Relaxed structures from a DFT study of a free-standing 1.27 nm thick (111) film of CoSi (P213); 20 atomic layers, unlike faces with the top one Co-terminated and cut 0.71 Å above the next Si layer

They can include metastable forms, forms that only their symmetry keeps from distorting, and reference structures, such as a clean host or a free molecule. Many lattices were held, and may come from another functional.

A film (20 Co and 20 Si atoms), relaxed in PBEsol:
40
Lattice="6.1989 0 0 3.0995 5.3684 0 0 0 27.4" pbc="T T F"
Si 3.099 1.789 7.549
Co 1.515 0.174 8.417
Co 5.291 1.225 8.417
Co 2.493 3.97 8.417
Si 7.185 2.368 8.93
Si 4.657 3.33 8.93
Si 6.754 5.038 8.93
Co 3.099 1.789 9.851
Si 0 0 10.074
Co 5.531 2.186 10.824
Co 7.739 3.697 10.824
Co 5.326 4.854 10.824
Si 4.079 0.55 11.599
Si 1.536 1.561 11.599
Si 3.683 3.258 11.599
Co 0 0 12.33
Si 6.199 3.579 12.541
Co 2.45 0.372 13.369
Co 4.652 1.936 13.369
Co 2.197 3.061 13.369
Si 6.781 1.461 14.145
Si 4.074 4.134 14.145
Si 7.742 5.142 14.145
Co 6.199 3.579 14.85
Si 3.099 1.789 15.083
Co 1.548 0.148 15.905
Co 5.296 1.267 15.905
Co 2.454 3.953 15.905
Si 7.162 2.358 16.699
Si 4.66 3.355 16.699
Si 6.774 5.023 16.699
Co 3.099 1.789 17.352
Si 0 0 17.587
Co 5.514 2.185 18.452
Co 7.749 3.682 18.452
Co 5.335 4.869 18.452
Si 4.109 0.506 19.222
Si 1.483 1.557 19.222
Si 3.706 3.305 19.222
Co 0 0 19.726

A film (20 Co and 20 Si atoms), relaxed in r2SCAN:
40
Lattice="6.1989 0 0 3.0995 5.3684 0 0 0 27.4" pbc="T T F"
Si 3.099 1.789 7.555
Co 1.514 0.169 8.419
Co 5.296 1.227 8.419
Co 2.488 3.973 8.419
Si 7.188 2.369 8.928
Si 4.656 3.328 8.928
Si 6.753 5.04 8.928
Co 3.099 1.789 9.852
Si 0 0 10.078
Co 5.528 2.183 10.826
Co 7.743 3.696 10.826
Co 5.326 4.858 10.826
Si 4.078 0.546 11.602
Si 1.534 1.564 11.602
Si 3.687 3.258 11.602
Co 0 0 12.33
Si 6.199 3.579 12.541
Co 2.449 0.372 13.369
Co 4.652 1.935 13.369
Co 2.197 3.061 13.369
Si 6.782 1.461 14.144
Si 4.073 4.133 14.144
Si 7.742 5.143 14.144
Co 6.199 3.579 14.848
Si 3.099 1.789 15.084
Co 1.549 0.149 15.904
Co 5.295 1.266 15.904
Co 2.455 3.952 15.904
Si 7.158 2.358 16.698
Si 4.662 3.359 16.698
Si 6.777 5.02 16.698
Co 3.099 1.789 17.351
Si 0 0 17.586
Co 5.503 2.188 18.452
Co 7.752 3.672 18.452
Co 5.342 4.877 18.452
Si 4.115 0.498 19.218
Si 1.473 1.556 19.218
Si 3.71 3.315 19.218
Co 0 0 19.724

A film (20 Co and 20 Si atoms, net moment 6 μB), relaxed in r2SCAN:
40
Lattice="6.1989 0 0 3.0995 5.3684 0 0 0 27.4" pbc="T T F"
Si 3.099 1.789 7.504
Co 1.514 0.169 8.413
Co 5.296 1.227 8.413
Co 2.488 3.973 8.413
Si 7.18 2.384 8.873
Si 4.674 3.327 8.873
Si 6.743 5.026 8.873
Co 3.099 1.789 9.848
Si 0 0 10.067
Co 5.512 2.211 10.826
Co 7.727 3.668 10.826
Co 5.358 4.858 10.826
Si 4.086 0.556 11.601
Si 1.538 1.552 11.601
Si 3.675 3.261 11.601
Co 0 0 12.327
Si 6.199 3.579 12.557
Co 2.449 0.373 13.381
Co 4.651 1.935 13.381
Co 2.198 3.061 13.381
Si 6.782 1.461 14.142
Si 4.074 4.133 14.142
Si 7.742 5.142 14.142
Co 6.199 3.579 14.87
Si 3.099 1.789 15.087
Co 1.553 0.146 15.911
Co 5.296 1.272 15.911
Co 2.449 3.95 15.911
Si 7.166 2.351 16.694
Si 4.652 3.356 16.694
Si 6.779 5.031 16.694
Co 3.099 1.789 17.364
Si 0 0 17.564
Co 5.548 2.197 18.5
Co 7.721 3.706 18.5
Co 5.328 4.834 18.5
Si 4.095 0.545 19.234
Si 1.524 1.55 19.234
Si 3.68 3.274 19.234
Co 0 0 19.713
